Relaxed structures: amorphous Ti64Ta31Ge5 oxide

A learned potential made each cell by melting and quenching, and DFT then relaxed it at 0 K.

A cell of the glass, with its volume free (Ge2O69Ta10Ti20), relaxed in r2SCAN+rVV10:
101
Lattice="10.7291 0 0 0 10.7291 0 0 0 10.7291" pbc="T T T"
Ti 6.138 1.235 0.168
Ti 2.663 1.653 0.261
O 3.863 5.701 0.403
O 2.571 10.059 0.409
O 4.573 1.817 0.897
Ti 4.977 7.083 0.868
O 9.241 6.205 1.005
Ti 4.749 4.056 1.059
Ge 9.765 4.349 1.12
O 0.656 7.995 1.171
O 7.472 1.706 1.368
Ta 0.94 9.83 1.388
O 10.233 2.644 1.549
O 6.047 5.691 1.636
O 1.702 1.111 1.762
O 0.607 5.01 2.016
Ti 7.727 6.295 2.062
O 4.524 7.852 2.399
O 5.825 3.405 2.549
O 8.425 4.384 2.462
O 7.83 8.095 2.552
O 3.61 4.358 2.781
O 10.482 10.616 2.767
Ti 0.257 1.773 2.861
Ta 7.601 2.641 2.993
O 1.858 9.266 3.123
Ta 1.789 4.968 3.445
O 2.488 6.692 3.602
O 1.522 2.894 3.68
O 4.336 10.023 3.697
O 6.742 1.126 3.842
Ti 3.476 8.266 3.845
O 9.378 2.35 4.014
O 7.605 6.233 4.018
Ti 4.821 3.904 4.157
O 4.271 2.125 4.447
Ti 0.636 9.735 4.418
Ta 8.005 8.164 4.451
O 9.724 8.848 4.574
O 6.775 3.599 4.705
Ta 5.476 0.173 4.82
O 1.141 0.727 4.855
O 0.605 5.243 4.909
O 6.713 9.393 4.974
O 5.166 5.509 5.081
Ta 2.493 2.061 5.341
O 2.917 4.089 5.364
O 4.317 7.865 5.452
O 1.69 8.693 5.535
Ti 7.284 5.164 5.573
Ti 9.671 2.82 5.842
O 3.786 0.399 5.988
O 8.886 4.423 5.988
O 0.782 2.998 6.189
O 8.102 7.134 6.183
O 8.698 1.411 6.389
Ti 1.396 4.98 6.56
O 6.141 0.722 6.701
Ta 4.6 6.457 6.744
O 2.606 6.429 6.825
Ti 1.253 7.96 7.115
O 6.259 5.27 7.167
O 0.124 6.371 7.236
O 2.524 1.831 7.287
O 4.769 2.935 7.287
O 10.307 8.87 7.265
Ta 4.383 1.087 7.746
Ti 9.143 7.243 7.726
Ti 7.528 1.5 7.766
O 5.573 7.615 7.84
O 0.253 0.489 8.13
O 9.993 3.024 8.059
O 7.511 3.332 8.135
Ti 0.911 2.258 8.315
O 1.788 4.175 8.291
O 2.099 8.918 8.398
O 4.842 9.954 8.385
Ti 5.72 3.936 8.458
O 4.216 5.293 8.511
O 8.015 8.809 8.506
O 8.475 5.914 8.676
Ta 9.83 9.979 8.913
O 8.409 0.54 9.019
O 5.9 1.671 9.064
Ti 9.041 4.222 9.135
Ta 6.267 8.699 9.312
O 3.352 0.818 9.395
O 10.136 7.931 9.494
Ti 3.325 9.559 9.521
Ge 2.781 5.026 9.617
O 1.779 6.464 9.811
O 1.155 2.073 10.067
O 10.595 4.799 10.231
O 4.346 8.205 10.171
O 5.763 3.908 10.32
Ti 0.149 6.751 10.632
O 6.229 10.202 10.6
O 3.079 3.548 10.695
O 8.425 3.723 10.68
O 6.66 7.479 10.679
O 10.474 10.253 10.668

A cell of the glass, with its volume free (GeO69Ta10Ti21), relaxed in r2SCAN+rVV10:
101
Lattice="10.8159 0 0 0 10.8159 0 0 0 10.8159" pbc="T T T"
O 3.422 0.643 0.08
Ge 7.601 2.357 0.54
O 9.442 7.832 0.484
O 10.772 10.352 0.472
Ti 1.439 0.521 0.636
O 5.924 2.764 0.635
O 10.789 4.687 0.573
Ti 0.339 6.76 0.598
Ta 7.444 7.298 0.709
Ti 9.077 9.879 0.691
O 7.235 9.231 0.896
Ti 3.856 9.845 1.114
O 2.042 5.83 1.22
Ta 1.495 3.824 1.369
O 0.887 2.013 1.461
O 3.655 7.863 1.518
O 7.633 5.533 1.562
O 3.619 3.703 1.909
O 2.277 10.22 1.876
O 5.314 10.286 2.072
O 8.194 2.294 2.179
O 0.574 7.584 2.491
O 9.015 9.569 2.497
O 6.811 7.58 2.629
Ta 2.438 7.156 2.768
Ti 6.808 9.52 2.847
O 1.1 3.989 3.261
Ta 7.608 5.89 3.459
O 5.575 2.649 3.627
O 9.199 6.815 3.578
Ta 4.159 3.968 3.678
O 3.111 5.657 3.687
O 7.298 0.346 3.84
Ti 7.34 2.287 3.754
Ti 9.934 8.53 3.92
O 8.031 4.112 4.139
O 5.623 5.181 4.105
O 2.766 8.411 4.121
O 5.589 9.014 4.247
O 10.139 10.465 4.669
O 8.19 8.936 4.814
O 3.042 3.015 4.909
Ti 0.91 4.129 5.131
Ti 8.56 0.029 5.241
O 10.138 4.912 5.238
O 7.162 6.752 5.205
O 0.189 8.147 5.335
Ta 4.154 8.921 5.349
O 8.394 1.98 5.408
O 3.566 10.727 5.399
O 4.362 6.911 5.788
Ti 8.899 3.765 5.977
Ti 5.824 5.67 6.038
Ti 3.498 1.58 6.157
O 0.045 2.776 6.189
O 1.831 5.332 6.21
Ti 7.297 8.257 6.409
O 5.094 2.089 6.546
O 6.877 4.106 6.451
Ti 0.955 9.06 6.727
O 0.999 0.074 6.821
O 2.659 8.308 6.901
O 5.48 9.048 6.87
O 7.824 10.242 6.946
O 4.49 4.908 7.27
Ta 3.078 6.275 7.259
O 8.741 7.77 7.329
O 2.408 2.242 7.522
O 6.498 6.727 7.457
O 9.065 4.399 7.712
Ta 0.469 1.638 7.799
Ti 5.934 3.216 7.865
O 3.761 0.114 8.143
O 9.552 1.05 8.171
O 0.214 8.552 8.24
O 7.044 1.915 8.447
O 4.396 7.336 8.641
Ti 4.69 9.397 8.584
Ta 7.843 0.222 8.728
O 0.323 3.306 8.94
O 2.31 6.141 8.956
Ti 9.489 7.83 8.956
O 4.503 2.711 9.138
Ti 3.145 1.453 9.238
O 6.316 4.44 9.223
Ti 5.995 6.211 9.191
O 6.193 10.102 9.192
Ta 9.807 4.433 9.444
O 1.306 0.963 9.495
O 10.436 6.266 9.536
O 8.811 9.487 9.517
O 7.856 6.632 9.673
O 3.718 9.026 10.179
Ti 3.278 7.107 10.317
O 8.565 3.46 10.428
O 4.321 5.445 10.465
O 2.58 3.241 10.619
O 8.121 0.759 10.73
O 1.482 7.817 10.666
Ti 4.438 3.684 10.771
O 5.754 7.29 10.757

A cell of the glass, with its volume free (Ge2O69Ta10Ti20), relaxed in r2SCAN+rVV10:
101
Lattice="10.711 0 0 0 10.711 0 0 0 10.711" pbc="T T T"
O 0.481 3.139 0.131
O 3.682 4.862 0.055
Ti 6.397 7.453 0.064
O 6.384 0.9 0.498
O 8.924 1.567 0.628
O 4.464 7.416 0.707
O 1.899 10.008 0.724
Ta 7.904 10.66 0.955
O 5.652 3.495 1.099
O 1.995 7.468 1.058
Ta 0.438 8.63 1.22
O 6.75 8.971 1.2
O 3.331 1.79 1.35
O 6.778 6.162 1.396
Ti 5.223 1.886 1.55
Ti 3.35 5.978 1.554
O 2.133 4.314 1.72
O 9.92 10.106 1.88
O 8.088 3.841 2.179
Ti 6.359 4.74 2.331
O 4.524 10.278 2.327
Ta 2.697 0.242 2.39
O 4.579 5.398 2.593
O 10.393 7.497 2.6
O 7.664 10.654 2.867
O 1.233 1.315 3.055
O 1.799 9.228 3.078
Ta 6.024 9.234 3.2
O 5.688 2.085 3.327
Ge 1.505 4.44 3.325
O 10.529 4.279 3.376
O 2.078 6.123 3.445
O 7.447 7.937 3.459
Ti 9.513 0.164 3.602
Ta 8.76 3.816 3.878
O 4.784 7.988 3.89
O 9.028 1.877 3.997
Ti 9.121 7.546 3.962
O 6.916 4.616 4.225
Ti 1.555 7.76 4.152
O 3.354 0.743 4.307
O 2.395 3.453 4.483
O 8.929 5.908 4.694
O 9.051 9.43 4.655
O 5.88 10.32 4.728
Ti 5.308 1.368 4.929
O 0.453 10.685 4.91
Ta 1.685 1.504 5.046
O 4.379 5.533 5.029
O 0.044 7.807 5.185
O 2.666 7.91 5.535
Ti 4.681 7.281 5.592
O 0.218 2.572 5.66
O 8.56 3.689 5.948
O 4.197 2.693 5.951
Ti 7.406 5.536 6.015
O 6.424 7.09 5.96
Ta 3.387 4.444 6.136
Ti 10.377 9.46 6.145
O 6.489 1.873 6.215
O 1.525 4.822 6.462
O 9.443 0.434 6.622
Ti 9.5 2.413 6.723
O 2.022 1.07 6.874
O 4.376 8.847 7.045
O 6.341 4.53 7.067
O 3.579 6.33 7.197
O 1.081 9.14 7.221
Ti 2.652 8.189 7.504
Ti 5.503 2.672 7.613
O 8.325 5.959 7.638
O 9.194 8.808 7.64
O 6.782 10.351 7.768
O 3.981 4.024 7.971
Ge 0.725 4.851 8.009
O 10.421 3.419 8.111
O 4.763 1.083 8.248
O 0.105 6.446 8.252
Ta 8.497 10.602 8.262
O 8.48 1.837 8.448
Ti 1.738 0.633 8.637
Ta 5.002 9.927 8.578
Ti 9.311 7.313 8.819
O 2.847 9.73 8.776
Ti 7.158 4.911 8.894
Ti 3.871 5.611 9.047
O 10.709 0.804 9.107
O 6.342 3.268 9.107
O 2.965 7.361 9.246
O 1.908 4.71 9.28
O 6.037 8.462 9.261
O 5.647 5.916 9.415
O 2.481 1.962 9.565
O 8.619 4.174 9.914
Ta 9.615 2.618 9.961
O 8.02 6.798 9.953
O 8.475 9.881 10.012
O 10.39 8.135 10.348
O 4.468 9.951 10.455
Ti 3.224 8.659 10.644
Ti 2.265 3.403 10.693

A cell of the glass, with its volume free (GeO69Ta10Ti21), relaxed in r2SCAN+rVV10:
101
Lattice="10.6404 0 0 0 10.6404 0 0 0 10.6404" pbc="T T T"
O 0.925 2.556 0.181
O 9.707 4.505 0.203
O 2.77 0.708 0.405
Ti 0.521 0.623 0.468
O 10.628 7.079 0.467
Ta 6.701 8.807 0.464
O 9.279 0.515 0.633
O 7.139 2.667 0.614
O 1.004 9.5 0.699
O 1.824 5.169 0.803
O 5.353 10.181 0.876
Ta 1.904 7.873 1.048
O 5.516 7.49 1.222
Ti 0.605 4.025 1.34
O 8.069 7.26 1.442
O 5.032 4.57 1.807
Ti 6.713 5.918 1.818
Ta 3.983 0.229 1.889
O 4.721 1.969 1.883
O 3.245 8.985 1.85
O 7.492 9.732 1.933
O 3.34 6.663 2.087
Ti 6.201 3.003 2.206
Ti 3.295 4.873 2.228
Ta 9.782 7.242 2.435
O 0.076 1.171 2.485
Ta 8.896 0.167 2.551
O 1.919 3.44 2.642
O 10.268 5.129 2.624
O 7.397 4.492 2.657
O 1.036 7.372 2.698
O 9.744 9.108 2.762
Ti 4.617 7.885 2.924
O 7.407 1.565 3.075
O 2.6 0.675 3.213
O 4.966 9.683 3.432
O 6.116 6.747 3.476
Ta 1.402 1.95 3.832
O 8.937 6.729 4.041
O 3.388 5.11 4.077
O 5.488 2.843 4.174
O 10.335 3.007 4.388
Ti 9.989 4.854 4.491
O 8.948 0.213 4.583
O 3.969 7.73 4.737
Ge 6.721 1.735 4.758
O 7.092 8.373 5.135
O 2.639 2.591 5.248
O 0.86 5.544 5.239
Ta 7.227 6.335 5.237
O 1.366 8.101 5.207
O 0.803 0.877 5.398
Ta 2.553 6.425 5.407
Ti 4.845 9.534 5.381
O 6.348 0.179 5.545
Ti 4.359 3.987 5.508
O 5.78 5.169 5.515
O 8.546 4.967 5.578
O 3.62 0.111 5.684
O 7.912 2.461 5.772
Ti 8.155 9.657 5.845
Ti 9.597 1.764 5.907
Ti 2.315 1.111 6.504
O 3.322 5.111 6.536
O 9.568 8.528 6.457
O 4.951 2.782 6.764
Ta 0.895 8.551 6.913
O 10.487 2.812 7.07
O 7.284 6.713 7.13
O 9.163 0.459 7.161
O 2.559 7.418 7.216
O 4.832 8.918 7.155
O 1.67 10.136 7.409
O 7.412 9.309 7.544
O 2.146 2.076 8.155
Ti 8.74 7.951 8.241
O 6.917 1.199 8.26
Ti 5.74 2.578 8.341
O 0.195 7.322 8.286
Ti 5.914 10.096 8.382
O 4.435 0.726 8.502
O 6.93 4.009 8.577
Ti 3.94 7.724 8.608
O 4.945 6.257 8.677
Ti 0.309 2.672 8.805
Ti 6.723 5.95 8.814
O 8.889 5.897 8.838
O 0.907 4.468 8.882
Ti 8.759 0.458 9.048
O 9.427 9.278 9.149
O 0.178 0.751 9.298
O 9.066 2.449 9.277
Ti 3.32 1.671 9.544
Ta 10.591 5.897 9.573
O 7.32 7.644 9.56
O 5.114 8.862 9.555
O 4.477 3 9.69
O 2.659 7.502 9.939
O 7.235 10.236 9.882
Ti 8.048 3.76 10.211
O 6.958 5.317 10.639

A cell of the glass, with its volume free (Ge2O69Ta10Ti20), relaxed in r2SCAN+rVV10:
101
Lattice="10.9367 0 0 0 10.9367 0 0 0 10.9367" pbc="T T T"
Ta 4.358 7.257 0.178
O 7.951 6.671 0.294
O 6.948 1.574 0.386
Ti 3.366 4.325 0.44
O 7.772 9.934 0.42
O 7.263 4.106 0.711
O 9.923 4.429 0.803
Ti 0.202 5.838 0.905
O 1.646 10.379 0.943
Ti 0.038 0.381 1.033
Ti 8.752 3.119 1.003
O 1.666 4.903 1.112
O 4.857 5.171 1.225
O 9.104 1.07 1.311
O 0.494 7.795 1.269
Ta 6.826 5.736 1.533
O 0.696 1.984 1.597
O 5.727 7.444 1.66
O 3.24 7.105 1.947
Ti 2.166 8.742 1.854
Ta 8.26 10.386 2.145
O 3.203 3.293 2.249
O 10.281 10.149 2.32
O 3.818 9.396 2.572
O 10.284 6.262 2.787
Ge 1.653 2.656 2.888
O 8.848 3.149 2.9
Ti 10.543 8.193 2.906
O 8.499 8.598 2.905
O 6.019 3.254 3.091
O 6.994 0.059 3.329
O 7.434 5.56 3.259
Ta 4.543 7.863 3.365
O 1.278 8.689 3.444
Ti 4.48 4.057 3.451
O 0.809 3.898 3.751
O 4.723 5.885 3.926
O 2.036 1.441 4.084
Ti 10.299 4.916 4.07
Ti 7.547 3.306 4.163
O 6.279 7.956 4.255
O 4.636 0.327 4.467
O 10.022 8.307 4.821
Ti 8.104 8.399 4.819
O 3.879 3.211 4.869
O 3.72 8.235 5.038
Ti 6.282 0.198 5.215
O 8.972 4.211 5.189
Ti 6.308 6.141 5.212
O 7.228 1.87 5.304
Ta 3.355 1.384 5.48
O 6.435 4.308 5.534
O 10.726 5.897 5.486
O 7.724 9.918 5.606
O 8.008 6.763 5.8
O 2.59 10.696 6.202
Ti 10.86 7.798 6.451
O 5.187 1.408 6.572
O 5.334 6.4 6.635
O 5.366 9.678 6.648
O 1.657 8.13 6.678
Ta 3.327 9.052 6.698
Ti 9.215 5.172 6.87
O 2.672 2.267 7.102
Ta 6.182 2.95 7.068
O 8.125 3.269 7.335
O 10.138 9.245 7.343
O 4.831 4.164 7.666
O 2.403 5.694 7.662
O 10.376 6.539 7.722
O 10.443 4.054 7.78
O 0.176 1.461 7.991
O 4.088 7.86 8.128
Ta 4.197 5.879 8.155
Ti 9.395 2.396 8.321
O 8.068 5.586 8.313
O 8.791 0.631 8.391
Ge 1.718 2.239 8.533
O 7.302 8.31 8.46
O 3.832 10.213 8.538
Ti 10.642 10.531 8.48
Ti 0.797 5.316 8.566
Ta 5.762 9.425 8.562
O 6.239 2.441 8.859
O 1.303 9.91 8.915
O 6.497 0.028 9.304
O 1.551 3.772 9.341
Ti 7.415 6.763 9.434
O 5.656 6.207 9.652
O 2.055 1.257 9.932
O 9.099 2.432 10.09
O 3.361 5.837 10.134
O 0.401 6.173 10.056
Ta 2.803 10.436 10.147
Ti 8.213 0.528 10.28
Ti 5.468 1.638 10.339
O 5.376 8.631 10.301
O 10.15 10.762 10.341
O 4.185 3 10.559
O 4.334 0.286 10.918
O 2.919 8.525 10.851

A cell of the glass, with its volume free (GeO69Ta10Ti21), relaxed in r2SCAN+rVV10:
101
Lattice="10.6955 0 0 0 10.6955 0 0 0 10.6955" pbc="T T T"
Ti 3.461 8.633 0.046
O 5.219 7.714 0.184
O 9.937 0.14 0.298
O 1.252 1.812 0.306
Ti 2.22 3.407 0.34
Ti 8.343 9.627 0.31
Ta 4.61 0.964 0.545
O 8.874 2.388 0.939
O 1.914 9.436 1.113
O 6.849 10.042 1.224
O 4.449 4.806 1.322
O 0.044 6.515 1.281
O 3.605 2.442 1.495
Ti 9.02 6.995 1.451
O 3.217 7.351 1.508
O 6.937 6.405 1.699
Ti 5.003 6.52 1.692
O 9.503 8.855 1.683
O 4.219 9.941 1.659
O 6.76 3.453 1.793
O 1.843 4.343 1.834
Ti 0.309 10.053 1.805
O 8.963 4.963 2.051
O 5.497 1.311 2.303
Ti 0.287 5.046 2.391
Ta 4.987 3.349 2.577
Ta 8.581 3.003 2.799
O 0.443 0.752 2.871
Ta 2.954 8.77 2.906
Ti 5.869 9.986 2.855
O 5.03 8.056 3.128
O 10.403 3.273 3.239
O 5.394 5.376 3.431
Ti 7.425 5.694 3.358
O 8.911 7 3.402
O 1.129 8.991 3.454
O 7.356 9.296 3.636
O 8.437 1.366 3.69
O 7.708 4.049 4.146
O 0.682 5.674 4.059
O 2.997 7.242 4.16
O 3.595 10.057 4.223
Ti 0.543 1.903 4.403
O 4.717 2.881 4.391
O 5.976 0.265 4.615
O 2.032 2.788 4.56
O 6.84 6.954 4.642
O 9.52 9.584 4.574
Ti 7.774 0.104 4.91
Ta 4.835 6.684 4.949
Ti 8.331 8.02 4.882
O 3.397 4.997 5.027
Ti 0.453 9.402 5.31
O 1.228 0.357 5.458
Ta 1.796 6.167 5.496
Ti 3.462 3.263 5.679
Ti 4.584 10.166 5.78
O 5.148 8.434 5.86
O 10.281 2.212 6.002
O 1.075 7.818 5.997
O 5.726 5.608 6.221
O 9.167 7.073 6.223
O 7.721 9.344 6.265
O 8.02 1.076 6.535
O 3.466 6.827 6.554
O 1.485 4.964 6.934
O 4.91 0.875 7.014
O 2.489 1.93 6.989
O 10.353 9.933 7.027
O 7.18 3.483 7.208
O 3.403 9.676 7.244
Ti 0.679 1.038 7.284
O 4.322 3.672 7.343
O 9.619 4.464 7.301
Ti 8.813 2.754 7.369
Ti 8.633 10.299 7.597
Ge 9.105 6.115 7.661
Ti 4.109 7.96 7.8
Ta 5.795 4.659 7.854
Ta 3.447 0.813 8.258
O 9.659 1.089 8.432
O 7.516 6.155 8.36
O 5.799 8.679 8.41
O 0.52 2.743 8.466
O 1.619 0.252 8.616
Ta 0.762 4.658 8.724
O 5.05 6.343 8.677
O 10.438 6.316 8.817
O 2.918 7.928 9.234
O 8.007 9.887 9.227
O 8.593 3.015 9.312
Ti 6.44 7.421 9.415
O 2.412 4.623 9.616
O 3.654 2.011 9.8
O 6.181 4.203 9.764
O 4.097 10.283 9.894
Ta 10.234 1.999 10.191
O 6.216 1.518 10.41
O 0.137 3.951 10.54
Ti 7.205 3.027 10.565
O 8.117 7.748 10.6
